Relaxed structures: RbMgF3

One point defect at a time was put into RbMgF3: F vacancy; Mg vacancy; Rb vacancy. The perfect cell has 35 atoms. Its lattice was held, and the atoms relaxed.

RbMgF3 (Pm-3m), relaxed in PBE (VASP):
{"group": "Pm-3m", "cell": {"a": 4.122}, "sites": [["F", "3c", 0, 0.5, 0.5], ["Mg", "1b", 0.5, 0.5, 0.5], ["Rb", "1a", 0, 0, 0]]}

A neutral F vacancy in RbMgF3 (Pm-3m), 35-atom cell, spin-polarized, relaxed in PBE (VASP):
34
Lattice="4.1224 -4.1224 -4.1224 -4.1224 0 -8.2449 8.2449 4.1224 0" pbc="T T T"
F -0.003 -2.061 -10.287
F 4.124 -2.06 -10.289
F 2.061 0.004 -10.286
F 6.184 0.002 -10.308
Mg 6.183 2.059 -10.305
Mg 2.06 -2.058 -10.232
F 2.059 -2.063 -8.218
Rb -0.011 0.01 -8.238
Rb 4.122 0.013 -8.245
Rb 8.245 0 -8.245
F 2.056 2.064 -8.246
F 6.182 2.069 -8.245
Mg 6.185 -2.064 -6.258
Mg 2.059 -2.062 -6.173
F 4.121 -2.063 -6.201
F -2.062 -0.003 -6.163
F 2.061 0 -6.184
F 6.184 0.003 -6.204
F 10.306 -0.002 -6.182
Mg 2.063 2.062 -6.194
F 4.124 2.062 -6.188
Mg 6.184 2.061 -6.184
F 8.243 2.06 -6.18
Rb 4.126 -4.119 -4.123
F 2.066 -2.064 -4.122
Rb 0.001 -0.013 -4.122
Rb 4.134 -0.01 -4.13
Rb 8.241 -0.003 -4.122
F 2.064 2.063 -4.149
F 6.186 2.054 -4.123
F 2.062 -0.004 -2.082
F 4.126 2.061 -2.08
Mg 6.185 2.063 -2.062
F 8.245 2.061 -2.061

A neutral Mg vacancy in RbMgF3 (Pm-3m), 35-atom cell, spin-polarized, relaxed in PBE (VASP):
{"group": "R-3", "cell": {"a": 15.425, "c": 7.14}, "sites": [["F", "9e", 0, 0.5, 0], ["F", "18f", 0.0226, 0.6221, 0.3426], ["F", "18f", 0.0281, 0.1335, 0.3102], ["F", "18f", 0.0754, 0.8548, 0.9984], ["Mg", "18f", 0.047, 0.2442, 0.1525], ["Rb", "3a", 0, 0, 0], ["Rb", "18f", 0.0455, 0.2263, 0.6582]]}

A neutral Rb vacancy in RbMgF3 (Pm-3m), 35-atom cell, spin-polarized, relaxed in PBE (VASP):
{"group": "R-3", "cell": {"a": 15.425, "c": 7.14}, "sites": [["F", "9e", 0, 0.5, 0], ["F", "18f", 0.024, 0.619, 0.333], ["F", "18f", 0.024, 0.1204, 0.3382], ["F", "18f", 0.0725, 0.8551, 0.9999], ["Mg", "3b", 0, 0, 0.5], ["Mg", "18f", 0.0469, 0.2347, 0.1644], ["Rb", "18f", 0.0466, 0.2362, 0.6696]]}
